Relaxed point defects in BiBa2I2K (P4/mmm)

Each is one defect in a periodic cell, named by the atoms that it adds and removes. Nearby atoms may have rearranged, and its site needn't be the most stable one. Unless it was free, the lattice is the bulk crystal's, which may come from another functional.

One I vacancy (Ba20Bi10I19K10), relaxed in r2SCAN+rVV10:
59
Lattice="4.2874 12.8621 0 12.8621 -4.2874 0 8.5748 17.1495 -13.0159" pbc="T T T"
Bi 21.422 17.173 -13.009
Bi 21.413 25.73 -13.007
Bi 8.565 17.153 -12.762
Ba 14.997 15.026 -11.174
Ba 15.041 19.299 -11.188
Ba 14.975 23.526 -11.199
Ba 10.708 23.567 -11.183
Ba 19.226 23.609 -11.165
Ba 10.783 14.924 -11.129
Ba 19.225 15.089 -11.124
Ba 10.806 19.364 -11.15
Ba 19.284 19.353 -11.149
Ba 23.502 23.509 -11.114
I 17.153 21.439 -8.651
I 12.837 21.628 -8.681
I 17.186 8.362 -8.573
I 17.539 12.777 -8.573
I 13.053 12.896 -8.638
I 8.644 13.263 -8.583
I 21.379 16.732 -8.585
I 16.971 17.119 -8.634
I 12.485 17.226 -8.606
K 14.977 6.379 -6.498
K 6.454 10.708 -6.457
K 15.049 10.678 -6.506
K 10.764 10.756 -6.537
K 15.024 14.992 -6.476
K 14.984 19.319 -6.537
K 6.372 14.88 -6.358
K 10.849 14.945 -6.401
K 19.188 15.057 -6.389
K 10.794 19.404 -6.401
I 8.593 17.153 -4.764
I 8.625 4.284 -4.399
I 12.868 4.302 -4.382
I 4.303 8.622 -4.369
I 8.624 8.586 -4.419
I 12.889 8.563 -4.408
I 8.575 12.828 -4.371
I 12.882 12.823 -4.396
I 17.128 12.845 -4.358
I 17.135 8.569 -4.263
Ba 6.453 6.468 -1.951
Ba 6.412 2.128 -1.947
Ba 10.704 2.131 -1.914
Ba 14.98 2.181 -1.921
Ba 10.746 6.419 -1.93
Ba 10.703 10.705 -1.925
Ba 15.023 6.462 -1.833
Ba 14.981 10.709 -1.847
Ba 6.407 10.753 -1.84
Ba 6.352 14.988 -1.844
Bi 4.289 4.293 -0.145
Bi 4.294 0.005 -0.011
Bi 8.561 0.022 -0.036
Bi 8.565 4.293 -0.047
Bi 12.838 4.293 -0.012
Bi 4.279 8.56 -0.001
Bi 8.569 8.563 -0.049
